Relaxed crystal structures

Mn3IrSi (P213), relaxed in PBE:
{"group": "P2_13", "cell": {"a": 6.413}, "sites": [["Mn", "12b", 0.0425, 0.1272, 0.7963], ["Ir", "4a", 0.5639, 0.5639, 0.5639], ["Si", "4a", 0.1901, 0.1901, 0.1901]]}
